Relaxed structures from a DFT study of interstitial F in a stack of monoclinic ZrO2(010) between TiN(001) electrodes with 5.5 more O per nm²

They can include metastable forms and reference structures, such as a clean host or a free molecule. Learned potentials proposed many of the starting structures, and made any amorphous part.

A periodic cell (FN60O124Ti60Zr56), relaxed in r2SCAN:
301
Lattice="10.6607 0 0 3.6445 10.1684 0 0.5174 -0.2549 30.6042" pbc="T T T"
Ti 9.875 6.659 0.05
Ti 5.826 7.696 0.014
N 11.235 2.268 0.13
N 11.957 6.4 0.149
N 6.125 9.848 0.111
N 8.933 0.413 0.199
N 4.843 1.308 0.159
N 7.214 3.036 0.17
N 3.05 3.89 0.203
N 5.407 5.622 0.205
N 7.844 7.24 0.239
N 3.678 8.13 0.208
N 10.226 8.941 0.231
N 9.567 4.698 0.255
Ti 11.32 2.153 2.136
N 0.362 0.081 2.231
Ti 8.974 0.494 2.196
N 6.881 0.918 2.206
Ti 4.798 1.342 2.184
N 2.733 1.761 2.209
N 9.26 2.589 2.213
Ti 7.204 3.017 2.223
N 5.118 3.463 2.184
Ti 3.036 3.832 2.227
N 11.653 4.29 2.183
N 7.498 5.142 2.235
N 3.366 6.018 2.2
N 9.901 6.82 2.224
N 5.76 7.718 2.209
Ti 3.682 8.187 2.218
N 12.278 8.536 2.207
N 8.146 9.385 2.176
Ti 6.055 9.883 2.174
Ti 9.583 4.67 2.259
Ti 5.418 5.58 2.268
Ti 11.973 6.414 2.253
Ti 7.836 7.254 2.279
Ti 10.227 8.977 2.266
N 4.806 1.336 4.323
Ti 2.737 1.747 4.338
N 11.337 2.179 4.327
Ti 9.274 2.591 4.347
N 7.199 3.029 4.333
Ti 5.116 3.449 4.337
N 3.054 3.875 4.335
Ti 11.664 4.27 4.315
N 5.437 5.585 4.345
Ti 3.367 6.008 4.318
N 11.965 6.411 4.339
Ti 5.749 7.721 4.327
Ti 8.136 9.397 4.3
N 6.066 9.82 4.327
Ti 0.349 0.088 4.376
N 8.947 0.494 4.353
Ti 6.883 0.915 4.35
N 9.585 4.707 4.354
Ti 7.507 5.136 4.352
Ti 9.897 6.826 4.351
N 7.823 7.267 4.362
N 3.682 8.131 4.353
Ti 12.278 8.553 4.366
N 10.206 8.959 4.351
N 2.747 1.755 6.449
Ti 7.225 3.018 6.432
Ti 9.598 4.67 6.45
Ti 5.425 5.614 6.434
Ti 11.985 6.388 6.434
Ti 7.809 7.301 6.447
Ti 10.173 8.978 6.447
N 8.126 9.387 6.45
N 0.331 0.076 6.508
Ti 8.94 0.532 6.473
N 6.877 0.914 6.49
Ti 4.797 1.301 6.455
Ti 11.34 2.197 6.502
N 9.277 2.596 6.483
N 5.139 3.459 6.454
Ti 3.046 3.88 6.457
N 11.661 4.291 6.497
N 7.516 5.149 6.466
N 3.37 6.006 6.489
N 9.891 6.823 6.492
N 5.743 7.71 6.495
Ti 3.686 8.107 6.461
N 12.268 8.552 6.501
Ti 6.074 9.816 6.498
N 4.854 1.417 8.419
N 3.121 3.853 8.438
N 5.471 5.564 8.427
N 11.955 6.461 8.428
N 5.945 9.831 8.445
N 11.378 2.159 8.48
N 7.218 3.022 8.518
N 9.569 4.676 8.472
N 7.851 7.262 8.52
N 10.172 8.938 8.482
N 8.913 0.548 8.599
Ti 5.155 3.473 8.595
N 3.657 8.11 8.583
Ti 6.88 0.964 8.71
Ti 7.462 5.16 8.741
Ti 9.933 6.714 8.672
Ti 12.235 8.498 8.699
Ti 0.302 0.143 8.764
Ti 5.697 7.733 8.809
Ti 3.333 5.991 8.927
Ti 2.891 1.619 9.04
Ti 11.756 4.234 8.99
Ti 9.306 2.69 9.078
Ti 8.272 9.17 9.1
O 3.707 0.379 10.289
O 2.085 5.159 10.344
O 5.087 3.393 10.528
O 10.65 3.559 10.486
O 10.134 6.253 10.519
O 6.093 8.121 10.521
O 10.725 0.534 10.632
O 6.776 0.821 10.602
O 2.448 2.506 10.65
O 7.466 5.054 10.552
O 4.32 6.122 10.568
O 12 8.59 10.574
O 8.903 8.609 10.773
O 8.547 2.512 10.944
Zr 8.772 0.281 11.529
Zr 3.542 4.421 11.57
Zr 9.13 4.644 11.598
Zr 6.409 2.517 11.887
Zr 11.542 2.158 11.98
Zr 10.584 7.6 11.999
Zr 7.834 9.819 12.029
Zr 5.237 7.22 12.137
O 4.902 1.318 12.833
O 9.087 6.284 12.847
O 3.656 6.075 12.91
O 10.056 1.093 12.998
O 12.047 8.88 13.046
O 2.183 0.942 13.075
O 7.477 1.118 13.149
O 2.266 3.565 13.052
O 10.34 3.625 13.108
O 4.994 3.718 13.108
O 7.676 3.711 13.102
O 4.148 8.591 13.129
O 6.731 8.591 13.166
O 9.391 8.832 13.247
O 11.629 6.338 13.297
O 6.383 6.17 13.4
Zr 13.305 7.41 14.086
Zr 3.586 2.309 14.171
Zr 8.922 2.332 14.216
Zr 8.028 7.31 14.252
Zr 6.221 4.551 14.642
Zr 11.567 4.639 14.59
Zr 5.335 9.639 14.578
Zr 10.744 9.697 14.66
O 3.435 0.572 15.266
O 2.55 5.689 15.294
O 8.723 0.644 15.418
O 7.899 5.66 15.412
O 4.782 3.203 15.642
O 3.904 8.329 15.642
O 2.134 3.199 15.675
O 7.467 3.169 15.719
O 10.144 3.247 15.676
O 6.564 8.296 15.728
O 9.268 8.274 15.721
O 11.917 8.308 15.708
O 0.779 0.639 15.98
O 6.052 0.64 15.967
O 10.59 5.706 16.03
O 5.254 5.675 16.057
Zr 3.526 4.626 16.761
Zr 8.899 4.586 16.828
Zr 8.026 9.675 16.774
Zr 13.38 9.666 16.81
Zr 6.184 2.3 17.221
Zr 11.525 2.319 17.219
Zr 5.296 7.416 17.2
Zr 10.685 7.394 17.24
O 3.47 6.452 17.721
O 4.465 1.199 17.924
O 9.821 1.236 17.934
O 8.968 6.312 17.947
O 2.275 3.718 18.241
O 4.967 3.632 18.262
O 7.599 3.712 18.279
O 10.272 3.7 18.34
O 12.134 8.737 18.287
O 4.126 8.811 18.343
O 6.782 8.792 18.266
O 9.455 8.793 18.322
O 7.152 1.211 18.633
O 1.811 1.232 18.652
O 6.229 6.349 18.664
O 11.624 6.271 18.692
Zr 3.52 2.331 19.37
Zr 8.833 2.319 19.382
Zr 13.335 7.283 19.44
Zr 7.991 7.397 19.383
Zr 6.131 4.644 19.826
F 4.055 5.302 19.776
Zr 5.384 9.677 19.827
Zr 10.707 9.688 19.826
Zr 11.49 4.604 19.888
O 3.458 0.599 20.529
O 8.785 0.621 20.536
O 7.887 5.669 20.481
O 4.78 3.152 20.902
O 7.428 3.211 20.95
O 10.089 3.21 20.886
O 2.119 3.253 20.891
O 3.951 8.247 20.895
O 6.606 8.29 20.949
O 9.26 8.294 20.859
O 11.916 8.35 20.929
O 12.849 5.886 20.961
O 10.384 5.706 21.203
O 0.775 0.605 21.254
O 6.126 0.593 21.282
O 5.514 5.574 21.6
Zr 3.568 4.687 21.93
Zr 8.803 4.599 21.977
Zr 8.05 9.68 21.981
Zr 13.383 9.683 21.97
Zr 6.157 2.347 22.422
Zr 11.506 2.345 22.413
Zr 10.674 7.362 22.377
Zr 5.382 7.395 22.486
O 8.895 6.314 23.148
O 4.494 1.201 23.163
O 9.813 1.228 23.178
O 3.657 6.319 23.198
O 2.302 3.737 23.45
O 10.293 3.727 23.522
O 4.1 8.799 23.535
O 6.788 8.78 23.501
O 9.464 8.757 23.509
O 12.116 8.793 23.464
O 4.961 3.691 23.594
O 7.62 3.718 23.559
O 1.822 1.245 23.8
O 7.171 1.26 23.857
O 11.621 6.312 23.862
O 6.241 6.363 24.065
Zr 3.519 2.333 24.548
Zr 8.885 2.332 24.61
Zr 7.995 7.362 24.613
Zr 13.313 7.386 24.572
Zr 10.691 9.715 24.932
Zr 11.592 4.62 25.041
Zr 5.324 9.737 25.004
Zr 6.26 4.571 25.102
O 3.335 0.642 25.735
O 8.649 0.708 25.873
O 2.613 5.689 25.873
O 7.933 5.72 25.858
O 10.208 3.282 26.047
O 4.814 3.139 26.105
O 2.172 3.183 26.123
O 3.846 8.306 26.053
O 9.213 8.305 26.085
O 11.892 8.394 26.09
O 6.496 8.374 26.224
O 5.893 0.556 26.322
O 11.248 0.672 26.313
O 7.52 3.246 26.315
O 10.575 5.842 26.404
O 5.199 5.597 26.511
Zr 7.913 9.69 27.171
Zr 13.313 9.681 27.219
Zr 3.583 4.441 27.254
Zr 9.076 4.673 27.256
Zr 6.219 2.133 27.537
Zr 5.128 7.346 27.51
Zr 11.552 2.263 27.608
Zr 10.587 7.642 27.567
O 4.432 1.143 28.384
O 4.197 8.926 28.478
O 10.037 3.316 28.582
O 2.055 3.79 28.634
O 12.253 8.388 28.64
O 2.075 0.828 28.676
O 7.43 0.97 28.694
O 10.208 0.985 28.697
O 5.3 3.511 28.73
O 3.877 6.002 28.676
O 9.135 8.786 28.67
O 7.784 4.83 28.78
O 10.151 6.173 28.822
O 6.561 7.57 28.82
Ti 0.759 -0.106 29.944
Ti 3.37 1.236 30.039
Ti 9.795 2.402 30.241
Ti 7.383 0.765 30.481
Ti 12.295 4.008 30.505
Ti 7.964 4.89 30.53
Ti 12.677 8.303 30.524
Ti 5.526 3.342 30.57
Ti 3.883 5.892 30.555
Ti 8.807 9.004 30.556

A periodic cell (FN60O124Ti60Zr56), relaxed in r2SCAN:
301
Lattice="10.6607 0 0 3.6445 10.1684 0 0.5174 -0.2549 30.6042" pbc="T T T"
Ti 9.874 6.661 0.049
Ti 5.83 7.702 0.008
N 11.235 2.27 0.125
N 11.958 6.402 0.146
N 6.126 9.85 0.111
N 8.933 0.415 0.198
N 4.843 1.312 0.156
N 7.213 3.039 0.165
N 3.051 3.891 0.2
N 5.408 5.625 0.198
N 7.843 7.242 0.235
N 3.679 8.132 0.203
N 10.227 8.943 0.23
N 9.567 4.7 0.252
Ti 11.321 2.155 2.133
N 0.363 0.083 2.227
Ti 8.975 0.496 2.195
N 6.881 0.92 2.202
Ti 4.799 1.345 2.183
N 2.733 1.764 2.207
N 9.26 2.59 2.208
Ti 7.205 3.02 2.221
N 5.118 3.465 2.179
Ti 3.037 3.833 2.225
N 11.654 4.291 2.181
N 7.499 5.144 2.23
N 3.367 6.02 2.195
N 9.902 6.822 2.221
N 5.761 7.721 2.203
Ti 3.683 8.188 2.215
N 12.279 8.537 2.204
N 8.148 9.387 2.173
Ti 6.055 9.885 2.173
Ti 9.583 4.672 2.256
Ti 5.42 5.582 2.264
Ti 11.973 6.416 2.251
Ti 7.836 7.255 2.276
Ti 10.229 8.978 2.265
Ti 6.883 0.917 4.347
N 4.806 1.337 4.321
Ti 2.737 1.748 4.336
N 11.338 2.181 4.324
Ti 9.275 2.593 4.343
N 7.199 3.031 4.33
Ti 5.117 3.451 4.333
N 3.055 3.877 4.332
Ti 11.665 4.272 4.312
Ti 7.508 5.138 4.348
N 5.438 5.587 4.342
Ti 3.367 6.01 4.314
N 11.966 6.412 4.337
Ti 9.898 6.827 4.348
Ti 5.749 7.723 4.323
N 10.207 8.961 4.349
Ti 8.137 9.399 4.296
N 6.066 9.822 4.325
Ti 0.35 0.09 4.373
N 8.948 0.495 4.351
N 9.586 4.708 4.351
N 7.823 7.269 4.36
N 3.683 8.133 4.351
Ti 12.279 8.554 4.363
N 2.747 1.756 6.448
Ti 7.225 3.02 6.429
Ti 9.598 4.672 6.448
Ti 5.426 5.616 6.432
Ti 11.985 6.39 6.433
Ti 7.809 7.302 6.446
Ti 10.173 8.98 6.445
N 8.127 9.389 6.446
N 0.332 0.078 6.505
Ti 8.94 0.534 6.47
N 6.878 0.915 6.487
Ti 4.797 1.302 6.452
Ti 11.34 2.198 6.5
N 9.278 2.597 6.478
N 5.139 3.461 6.451
Ti 3.046 3.881 6.455
N 11.662 4.292 6.492
N 7.517 5.15 6.463
N 3.37 6.008 6.486
N 9.891 6.824 6.489
N 5.744 7.711 6.493
Ti 3.687 8.109 6.459
N 12.269 8.553 6.498
Ti 6.074 9.816 6.496
N 4.855 1.42 8.417
N 3.122 3.855 8.435
N 5.473 5.563 8.423
N 11.956 6.463 8.427
N 5.945 9.83 8.446
N 11.376 2.16 8.478
N 7.218 3.025 8.516
N 9.571 4.676 8.47
N 7.851 7.263 8.519
N 10.172 8.94 8.481
N 8.913 0.55 8.596
Ti 5.157 3.474 8.594
N 3.658 8.112 8.58
Ti 6.881 0.964 8.71
Ti 7.463 5.161 8.74
Ti 9.935 6.712 8.675
Ti 12.235 8.501 8.7
Ti 0.3 0.145 8.767
Ti 5.696 7.735 8.819
Ti 3.335 5.992 8.924
Ti 2.893 1.614 9.037
Ti 11.759 4.225 8.996
Ti 9.303 2.692 9.082
Ti 8.274 9.169 9.104
O 3.713 0.383 10.289
O 2.089 5.159 10.344
O 5.086 3.396 10.528
O 10.648 3.558 10.489
O 7.468 5.063 10.55
O 10.131 6.256 10.518
O 6.104 8.133 10.53
O 10.724 0.532 10.631
O 6.777 0.821 10.599
O 2.439 2.504 10.637
O 4.327 6.131 10.556
O 12 8.591 10.57
O 8.901 8.609 10.775
O 8.539 2.518 10.937
Zr 8.77 0.284 11.533
Zr 3.544 4.425 11.57
Zr 9.129 4.646 11.601
Zr 6.406 2.514 11.889
Zr 11.547 2.148 11.988
Zr 10.584 7.605 12
Zr 7.821 9.81 12.032
Zr 5.25 7.212 12.138
O 4.894 1.309 12.829
O 3.67 6.071 12.896
O 9.093 6.284 12.855
O 10.042 1.104 12.993
O 2.267 3.554 13.04
O 12.044 8.89 13.04
O 2.185 0.927 13.08
O 10.339 3.622 13.106
O 4.992 3.706 13.112
O 7.676 3.712 13.099
O 4.157 8.587 13.12
O 7.466 1.124 13.153
O 6.735 8.582 13.19
O 11.636 6.341 13.268
O 9.389 8.834 13.252
O 6.4 6.161 13.395
Zr 13.314 7.413 14.075
Zr 3.58 2.294 14.166
Zr 8.916 2.344 14.229
Zr 8.038 7.309 14.268
Zr 6.219 4.544 14.64
Zr 11.55 4.649 14.574
Zr 5.344 9.597 14.605
Zr 10.743 9.71 14.664
O 2.545 5.671 15.238
O 3.441 0.558 15.276
O 8.716 0.659 15.412
O 7.907 5.661 15.422
O 3.92 8.313 15.632
O 2.115 3.194 15.66
O 4.775 3.179 15.651
O 7.445 3.174 15.727
O 10.117 3.276 15.692
O 9.274 8.283 15.735
O 11.945 8.315 15.677
O 6.568 8.279 15.781
O 0.77 0.651 15.948
O 6.061 0.643 15.998
O 5.213 5.672 15.996
O 10.607 5.73 16.01
Zr 3.506 4.612 16.712
Zr 8.028 9.676 16.781
Zr 13.407 9.665 16.778
Zr 8.896 4.633 16.861
Zr 6.185 2.317 17.244
Zr 11.523 2.314 17.208
Zr 10.756 7.403 17.242
Zr 5.333 7.3 17.285
O 3.408 6.411 17.638
O 4.465 1.236 17.923
O 9.827 1.238 17.926
O 9.198 6.282 18.038
O 2.293 3.704 18.237
O 6.722 6.108 18.238
O 7.652 3.642 18.286
O 4.957 3.748 18.305
O 10.317 3.698 18.343
O 6.789 8.749 18.311
O 4.127 8.847 18.299
O 9.468 8.8 18.317
O 12.144 8.79 18.262
O 1.815 1.224 18.643
O 7.139 1.201 18.654
O 11.686 6.328 18.722
Zr 8.071 7.402 19.322
Zr 3.519 2.329 19.373
Zr 8.864 2.301 19.381
Zr 13.44 7.36 19.387
F 4.87 6.694 19.45
Zr 11.574 4.61 19.825
Zr 6.227 4.725 19.774
Zr 5.385 9.676 19.83
Zr 10.739 9.669 19.827
O 3.463 0.593 20.52
O 2.684 5.642 20.532
O 7.941 5.723 20.513
O 8.774 0.61 20.556
O 2.121 3.206 20.932
O 4.778 3.2 20.852
O 10.099 3.221 20.879
O 7.434 3.264 20.927
O 6.627 8.279 20.946
O 9.306 8.292 20.864
O 11.97 8.277 20.932
O 3.942 8.367 20.941
O 0.774 0.644 21.252
O 6.135 0.594 21.277
O 10.618 5.676 21.291
O 5.44 5.538 21.515
Zr 3.597 4.575 22.014
Zr 8.874 4.606 21.982
Zr 8.048 9.672 21.971
Zr 13.383 9.698 21.991
Zr 6.181 2.346 22.389
Zr 11.505 2.347 22.416
Zr 5.358 7.384 22.436
Zr 10.671 7.406 22.404
O 4.479 1.22 23.123
O 3.602 6.323 23.127
O 8.915 6.335 23.126
O 9.813 1.238 23.203
O 2.304 3.724 23.495
O 7.644 3.726 23.529
O 10.297 3.742 23.532
O 4.091 8.776 23.547
O 6.766 8.774 23.483
O 9.435 8.787 23.526
O 12.093 8.803 23.47
O 4.974 3.677 23.582
O 1.819 1.236 23.812
O 7.153 1.28 23.861
O 11.621 6.322 23.882
O 6.235 6.338 24.003
Zr 3.524 2.295 24.567
Zr 8.884 2.345 24.617
Zr 7.976 7.37 24.595
Zr 13.311 7.38 24.569
Zr 10.683 9.729 24.946
Zr 5.314 9.723 25.001
Zr 6.27 4.569 25.092
Zr 11.598 4.621 25.055
O 3.34 0.614 25.736
O 7.936 5.715 25.826
O 8.639 0.714 25.877
O 2.628 5.683 25.866
O 4.822 3.131 26.096
O 2.181 3.174 26.137
O 10.212 3.282 26.051
O 3.838 8.299 26.059
O 9.201 8.29 26.087
O 11.888 8.397 26.087
O 6.491 8.349 26.202
O 5.883 0.544 26.334
O 11.247 0.667 26.314
O 7.519 3.248 26.31
O 10.578 5.839 26.413
O 5.21 5.593 26.497
Zr 7.902 9.659 27.188
Zr 13.31 9.682 27.22
Zr 3.596 4.429 27.257
Zr 9.074 4.675 27.256
Zr 6.216 2.125 27.539
Zr 5.121 7.34 27.511
Zr 11.551 2.262 27.613
Zr 10.588 7.642 27.567
O 4.428 1.134 28.381
O 4.194 8.927 28.476
O 10.03 3.319 28.579
O 2.055 3.793 28.635
O 12.254 8.387 28.639
O 2.074 0.824 28.673
O 7.432 0.969 28.692
O 10.206 0.986 28.696
O 5.292 3.506 28.722
O 3.885 5.997 28.671
O 9.144 8.787 28.672
O 7.776 4.838 28.772
O 10.146 6.174 28.822
O 6.565 7.6 28.806
Ti 0.756 -0.106 29.943
Ti 3.37 1.237 30.036
Ti 9.794 2.405 30.242
Ti 7.385 0.767 30.481
Ti 12.296 4.011 30.504
Ti 7.962 4.892 30.525
Ti 12.676 8.304 30.524
Ti 5.526 3.341 30.571
Ti 3.886 5.895 30.558
Ti 8.809 9.009 30.564

A periodic cell (FN60O124Ti60Zr56), relaxed in HSE06:
301
Lattice="10.6607 0 0 3.6445 10.1684 0 0.5174 -0.2549 30.6042" pbc="T T T"
Ti 5.815 7.678 0.046
Ti 9.867 6.656 0.071
N 6.165 9.849 0.117
N 8.912 0.407 0.206
N 4.853 1.312 0.18
N 11.153 2.319 0.158
N 7.201 3.051 0.194
N 3.039 3.911 0.22
N 5.388 5.631 0.212
N 11.95 6.405 0.169
N 3.669 8.12 0.231
N 10.221 8.933 0.242
N 9.541 4.708 0.27
N 7.844 7.242 0.251
N 0.363 0.076 2.243
Ti 8.945 0.51 2.209
N 6.864 0.938 2.207
Ti 4.81 1.347 2.186
N 2.727 1.757 2.217
Ti 11.281 2.169 2.152
N 9.233 2.612 2.222
Ti 7.211 3.023 2.249
N 5.105 3.47 2.189
N 11.636 4.306 2.178
N 7.488 5.149 2.243
N 3.348 6.039 2.198
N 9.899 6.816 2.234
N 5.742 7.735 2.213
Ti 3.666 8.229 2.198
N 12.278 8.536 2.211
N 8.131 9.396 2.18
Ti 6.064 9.914 2.179
Ti 2.995 3.814 2.259
Ti 9.595 4.664 2.293
Ti 5.38 5.59 2.308
Ti 11.97 6.413 2.276
Ti 7.839 7.253 2.316
Ti 10.211 8.989 2.299
N 8.936 0.498 4.34
N 4.793 1.342 4.325
Ti 2.716 1.766 4.346
N 11.331 2.177 4.322
N 7.179 3.041 4.334
Ti 5.086 3.497 4.329
N 3.05 3.875 4.337
Ti 11.672 4.241 4.315
Ti 7.468 5.181 4.344
Ti 3.385 5.987 4.306
N 11.951 6.419 4.34
Ti 9.864 6.867 4.348
Ti 5.759 7.696 4.315
Ti 8.155 9.367 4.303
N 6.054 9.825 4.326
Ti 0.315 0.125 4.377
Ti 6.891 0.896 4.355
Ti 9.27 2.56 4.354
N 9.57 4.718 4.354
N 5.431 5.597 4.356
N 7.812 7.277 4.374
N 3.67 8.136 4.356
Ti 12.245 8.598 4.363
N 10.198 8.965 4.36
Ti 8.912 0.549 6.437
N 2.741 1.751 6.423
Ti 7.228 3.037 6.405
N 5.134 3.471 6.439
Ti 3.021 3.883 6.427
Ti 9.611 4.671 6.411
Ti 5.397 5.635 6.406
Ti 11.99 6.374 6.409
Ti 7.808 7.301 6.433
Ti 10.152 8.975 6.429
N 0.311 0.081 6.48
N 6.859 0.931 6.495
Ti 4.792 1.299 6.47
Ti 11.313 2.219 6.461
N 9.257 2.61 6.483
N 11.65 4.296 6.499
N 7.513 5.142 6.46
N 3.357 6.02 6.48
N 9.894 6.812 6.479
N 5.726 7.727 6.5
Ti 3.675 8.096 6.463
N 12.269 8.549 6.493
N 8.111 9.4 6.454
Ti 6.078 9.815 6.517
N 4.841 1.486 8.396
N 3.114 3.847 8.409
N 5.449 5.586 8.419
N 11.958 6.453 8.422
N 5.87 9.876 8.431
N 11.347 2.166 8.451
N 7.2 3.036 8.499
N 9.577 4.681 8.453
N 7.87 7.242 8.511
N 3.645 8.099 8.547
N 10.185 8.91 8.469
N 8.891 0.568 8.572
Ti 5.122 3.508 8.579
Ti 0.266 0.21 8.737
Ti 6.9 1.031 8.691
Ti 7.458 5.149 8.719
Ti 9.966 6.634 8.672
Ti 12.227 8.488 8.685
Ti 5.646 7.71 8.795
Ti 3.323 5.97 8.918
Ti 2.921 1.553 9.045
Ti 9.292 2.709 9.05
Ti 11.755 4.197 8.959
Ti 8.355 9.057 9.103
O 3.788 0.275 10.222
O 2.109 5.074 10.321
O 5.079 3.43 10.525
O 10.645 3.541 10.467
O 7.504 5.064 10.516
O 10.167 6.228 10.519
O 6.075 8.095 10.487
O 12.001 8.606 10.547
O 10.687 0.542 10.604
O 6.768 0.842 10.576
O 2.438 2.373 10.623
O 4.28 6.158 10.568
O 8.951 8.549 10.782
O 8.522 2.534 10.922
Zr 8.752 0.301 11.509
Zr 3.563 4.464 11.593
Zr 9.141 4.634 11.587
Zr 6.404 2.523 11.871
Zr 11.545 2.139 11.97
Zr 10.609 7.584 11.998
Zr 7.886 9.79 12.002
Zr 5.258 7.23 12.135
O 4.87 1.316 12.786
O 9.112 6.283 12.846
O 3.703 6.081 12.915
O 10.017 1.125 12.951
O 2.283 3.553 13.019
O 12.054 8.883 13.029
O 2.142 0.957 13.138
O 7.457 1.127 13.141
O 10.35 3.624 13.1
O 5.006 3.7 13.116
O 7.678 3.707 13.088
O 4.183 8.58 13.145
O 6.763 8.602 13.161
O 9.414 8.828 13.243
O 11.665 6.339 13.276
O 6.41 6.179 13.397
Zr 13.329 7.415 14.087
Zr 3.58 2.288 14.157
Zr 8.918 2.344 14.212
Zr 8.05 7.304 14.252
Zr 6.23 4.551 14.635
Zr 11.566 4.645 14.569
Zr 5.369 9.601 14.616
Zr 10.764 9.708 14.654
O 2.555 5.668 15.239
O 3.464 0.557 15.277
O 8.734 0.653 15.39
O 7.922 5.659 15.41
O 4.78 3.185 15.644
O 3.927 8.323 15.64
O 2.123 3.2 15.655
O 7.448 3.182 15.718
O 10.123 3.271 15.678
O 9.285 8.286 15.722
O 11.952 8.321 15.676
O 6.582 8.281 15.777
O 0.786 0.642 15.964
O 6.082 0.633 16.003
O 5.231 5.665 16.008
O 10.62 5.718 16.008
Zr 3.521 4.612 16.707
Zr 8.917 4.625 16.843
Zr 8.051 9.673 16.776
Zr 13.421 9.669 16.777
Zr 6.195 2.311 17.238
Zr 11.536 2.307 17.207
Zr 10.762 7.393 17.237
Zr 5.341 7.297 17.291
O 3.429 6.403 17.638
O 4.486 1.228 17.923
O 9.842 1.239 17.923
O 9.196 6.28 18.018
O 2.314 3.691 18.233
O 7.672 3.635 18.274
O 4.979 3.727 18.313
O 10.335 3.689 18.337
O 6.714 6.115 18.275
O 6.807 8.738 18.31
O 4.138 8.843 18.299
O 9.485 8.782 18.317
O 12.157 8.776 18.256
O 1.832 1.223 18.644
O 7.156 1.202 18.652
O 11.698 6.32 18.714
Zr 8.081 7.389 19.319
Zr 3.529 2.318 19.37
Zr 8.871 2.296 19.374
Zr 13.446 7.353 19.38
F 4.854 6.707 19.454
Zr 11.584 4.61 19.823
Zr 6.239 4.716 19.785
Zr 5.395 9.675 19.831
Zr 10.747 9.672 19.824
O 3.464 0.589 20.523
O 2.674 5.646 20.543
O 7.944 5.717 20.52
O 8.778 0.607 20.552
O 2.121 3.213 20.932
O 4.775 3.203 20.861
O 10.101 3.225 20.875
O 7.435 3.267 20.932
O 9.307 8.297 20.863
O 11.966 8.289 20.933
O 3.94 8.375 20.942
O 6.625 8.29 20.956
O 0.777 0.64 21.251
O 6.132 0.593 21.271
O 10.615 5.672 21.284
O 5.429 5.543 21.506
Zr 3.601 4.578 22.012
Zr 8.884 4.598 21.98
Zr 8.058 9.674 21.971
Zr 13.393 9.701 21.985
Zr 6.181 2.337 22.394
Zr 11.514 2.338 22.415
Zr 5.362 7.382 22.44
Zr 10.68 7.398 22.398
O 4.489 1.216 23.128
O 3.62 6.317 23.139
O 8.938 6.322 23.129
O 9.825 1.237 23.195
O 2.313 3.711 23.496
O 7.652 3.712 23.534
O 10.309 3.725 23.53
O 6.788 8.754 23.492
O 9.457 8.772 23.518
O 12.114 8.787 23.469
O 4.983 3.662 23.59
O 4.111 8.766 23.554
O 1.829 1.23 23.816
O 7.169 1.265 23.852
O 11.633 6.319 23.883
O 6.257 6.325 23.993
Zr 3.522 2.29 24.568
Zr 8.887 2.332 24.608
Zr 7.992 7.346 24.583
Zr 13.321 7.37 24.569
Zr 10.709 9.718 24.936
Zr 5.334 9.72 25.01
Zr 6.267 4.574 25.1
Zr 11.589 4.622 25.059
O 3.352 0.609 25.733
O 7.93 5.706 25.827
O 8.659 0.699 25.857
O 2.612 5.681 25.869
O 10.192 3.28 26.049
O 4.798 3.14 26.11
O 2.165 3.183 26.143
O 3.851 8.291 26.063
O 9.23 8.274 26.07
O 11.901 8.394 26.092
O 6.505 8.353 26.229
O 5.909 0.538 26.326
O 11.271 0.654 26.328
O 7.497 3.247 26.324
O 10.566 5.818 26.429
O 5.199 5.597 26.499
Zr 7.958 9.632 27.143
Zr 13.33 9.67 27.204
Zr 3.576 4.447 27.264
Zr 9.059 4.66 27.261
Zr 6.182 2.13 27.541
Zr 5.12 7.333 27.534
Zr 11.548 2.268 27.619
Zr 10.607 7.628 27.58
O 4.424 1.06 28.389
O 4.199 8.941 28.487
O 10.043 3.333 28.586
O 2.052 3.798 28.645
O 12.252 8.406 28.645
O 2.032 0.899 28.74
O 7.386 1.02 28.726
O 10.18 0.983 28.674
O 5.27 3.473 28.747
O 3.886 5.996 28.681
O 9.14 8.746 28.662
O 7.814 4.841 28.807
O 10.191 6.188 28.852
O 6.523 7.56 28.853
Ti 0.683 -0.035 29.892
Ti 3.431 1.168 30.041
Ti 9.783 2.524 30.279
Ti 7.374 0.818 30.497
Ti 12.322 4.012 30.517
Ti 12.637 8.316 30.544
Ti 5.505 3.389 30.6
Ti 7.939 4.922 30.563
Ti 3.874 5.905 30.584
Ti 8.816 8.946 30.567
